Relaxed structures from a DFT study of Cl substituting for Al at the Σ7 (321)[-111] symmetric tilt grain boundary in CsCl-type NiAl

They can include metastable forms and reference structures, such as a clean host or a free molecule. Learned potentials proposed many of the starting structures, and made any amorphous part.

A bicrystal and its third vector (Al101ClNi102), relaxed in r2SCAN:
204
Lattice="8.267 -6.1864 -0.0089 6.6136 6.1864 0.0039 -0.0088 0.0262 26.5978" pbc="T T T"
Ni 4.894 -1.061 0.627
Ni 9.859 -1.085 0.612
Al 2.427 -1.033 0.638
Al 7.381 -1.028 0.626
Al 12.347 -1.05 0.612
Ni 6.559 5.086 0.641
Al 7.418 -4.977 1.029
Al 4.093 1.235 1.098
Al 9.064 1.233 1.097
Ni 1.611 1.267 1.244
Ni 6.574 1.28 1.197
Ni 11.553 1.275 1.151
Ni 6.442 -2.804 2.042
Al 4.009 -2.759 2.141
Al 8.964 -2.765 2.113
Ni 11.403 -2.79 2.067
Ni 8.105 3.384 2.098
Al 5.666 3.42 2.154
Al 0.782 -0.525 2.808
Ni 3.278 -0.493 2.796
Al 5.743 -0.522 2.802
Ni 8.24 -0.488 2.776
Al 10.703 -0.505 2.781
Ni 13.201 -0.484 2.752
Ni 8.154 -4.531 3.507
Ni 4.845 1.652 3.536
Ni 9.814 1.663 3.544
Al 12.303 1.657 3.541
Al 7.345 1.649 3.573
Al 2.382 1.657 3.562
Al 7.354 -2.308 4.302
Ni 9.843 -2.301 4.329
Al 12.313 -2.296 4.304
Al 9.015 3.879 4.348
Ni 4.898 -2.32 4.36
Ni 6.544 3.872 4.383
Ni 1.594 -0.096 5.08
Al 4.069 -0.11 5.108
Ni 6.553 -0.118 5.082
Al 9.028 -0.09 5.098
Ni 11.508 -0.082 5.061
Al 13.982 -0.095 5.07
Ni 6.54 -4.073 5.84
Al 9.016 -4.079 5.833
Ni 3.227 2.101 5.842
Al 5.704 2.079 5.852
Ni 8.188 2.112 5.893
Al 10.669 2.108 5.889
Ni 8.211 -1.89 6.596
Al 10.68 -1.858 6.588
Ni 4.91 4.3 6.596
Ni 3.245 -1.869 6.651
Al 5.721 -1.879 6.652
Al 7.389 4.33 6.658
Ni 8.158 -5.821 7.352
Al 2.382 0.343 7.37
Ni 4.859 0.31 7.427
Al 7.349 0.319 7.366
Ni 9.816 0.332 7.427
Al 12.309 0.356 7.358
Al 4.052 2.526 8.109
Ni 6.536 2.536 8.138
Ni 4.896 -3.599 8.244
Al 7.36 -3.627 8.154
Ni 9.846 -3.582 8.164
Al 9.023 2.556 8.185
Ni 11.555 -1.464 8.828
Ni 6.607 -1.44 8.946
Al 5.745 4.766 8.884
Al 4.089 -1.402 9.007
Al 9.049 -1.412 8.964
Ni 8.255 4.769 8.994
Al 8.977 -5.385 9.58
Ni 8.105 0.74 9.629
Ni 3.142 0.801 9.633
Ni 13.075 0.764 9.649
Al 5.677 0.711 9.682
Al 10.622 0.737 9.666
Ni 4.876 2.973 10.301
Al 5.751 -3.066 10.542
Ni 8.217 -3.142 10.457
Al 10.671 -3.081 10.499
Al 7.406 3.003 10.452
Ni 9.902 3.028 10.473
Ni 6.663 5.227 11.076
Al 12.247 -0.988 11.152
Al 2.5 -1.017 11.467
Al 7.477 -0.997 11.47
Al 7.401 -4.996 11.809
Ni 1.555 1.203 11.767
Al 4.078 1.217 11.785
Al 9.028 1.225 11.794
Ni 11.546 1.236 11.801
Ni 6.538 1.258 11.801
Ni 5.07 -0.954 11.919
Ni 10.031 -0.914 12.072
Ni 11.548 -2.967 12.826
Al 4.093 -2.946 12.825
Al 9.084 -2.943 12.826
Ni 8.314 3.268 12.846
Cl 5.474 4.249 12.792
Ni 6.647 -2.95 12.86
Ni 5.005 1.018 13.936
Al 2.529 1.109 13.943
Al 7.484 1.073 13.928
Ni 9.994 1.063 13.947
Ni 8.319 -4.999 14.015
Al 12.457 1.096 13.984
Al 5.815 -1.216 14.397
Ni 3.333 -1.243 14.454
Ni 8.298 -1.236 14.498
Al 10.787 -1.211 14.467
Al 7.527 5.071 14.542
Ni 13.312 -1.11 14.799
Ni 8.388 2.863 15.341
Ni 6.753 -3.313 15.436
Ni 3.459 2.846 15.436
Al 5.879 2.786 15.391
Al 9.205 -3.341 15.499
Al 10.838 2.792 15.464
Ni 6.635 0.528 16.098
Ni 11.603 0.538 16.146
Al 4.177 0.558 16.119
Al 9.129 0.574 16.123
Al 7.501 -5.556 16.217
Ni 1.711 0.604 16.152
Al 2.566 -1.601 16.866
Ni 5.056 -1.621 16.854
Al 7.526 -1.589 16.901
Ni 10.013 -1.59 16.904
Ni 6.706 4.563 16.871
Al 12.477 -1.611 16.966
Al 7.504 2.354 17.629
Al 5.844 -3.819 17.68
Ni 8.32 -3.791 17.745
Ni 5.026 2.348 17.696
Al 2.559 2.372 17.694
Ni 9.957 2.374 17.688
Ni 3.368 0.145 18.401
Al 5.844 0.142 18.425
Al 0.887 0.157 18.438
Ni 8.319 0.169 18.407
Al 10.799 0.169 18.458
Ni 13.273 0.178 18.473
Ni 6.676 -2.055 19.217
Al 4.195 -2.049 19.2
Al 9.162 -2.021 19.223
Ni 11.635 -2.048 19.237
Al 5.853 4.142 19.207
Ni 8.322 4.13 19.166
Ni 6.653 1.937 19.938
Al 7.482 -4.258 20.017
Ni 9.951 -4.238 19.964
Al 4.18 1.914 19.973
Al 9.141 1.93 19.977
Ni 11.618 1.94 19.986
Al 2.566 -0.293 20.686
Ni 5.058 -0.28 20.735
Al 7.529 -0.273 20.691
Al 12.49 -0.276 20.718
Ni 6.721 5.912 20.73
Ni 10.025 -0.259 20.76
Al 5.849 -2.488 21.505
Ni 8.336 -2.506 21.531
Al 10.807 -2.485 21.511
Ni 5.02 3.649 21.531
Al 7.51 3.697 21.484
Ni 9.989 3.651 21.548
Ni 3.292 1.497 22.237
Ni 6.6 -4.697 22.332
Al 9.108 -4.721 22.311
Al 5.81 1.468 22.303
Ni 8.251 1.501 22.258
Al 10.769 1.466 22.335
Ni 6.776 -0.689 22.949
Ni 1.815 -0.701 22.958
Al 4.238 -0.654 22.982
Al 9.199 -0.654 22.997
Ni 11.741 -0.709 22.963
Al 5.902 5.492 22.955
Ni 4.972 -2.956 23.772
Al 7.448 -2.982 23.794
Ni 9.928 -2.981 23.77
Al 4.162 3.124 23.839
Al 9.113 3.127 23.845
Ni 6.637 3.223 23.762
Al 2.47 1.076 24.726
Ni 8.161 -5.124 24.788
Al 7.389 1.084 24.769
Al 12.327 1.087 24.813
Ni 3.335 -1.187 25.084
Ni 8.303 -1.188 25.094
Al 10.786 -1.154 25.075
Ni 13.279 -1.163 25.062
Al 5.823 -1.134 25.082
Al 7.477 5.06 25.093
Ni 4.833 1.013 25.264
Ni 9.78 1.005 25.255
Ni 6.603 -3.164 26.117
Al 9.095 -3.249 26.084
Ni 3.254 3.011 26.148
Al 5.797 3.01 26.115
Al 10.767 3.01 26.121
Ni 8.23 3.033 26.16
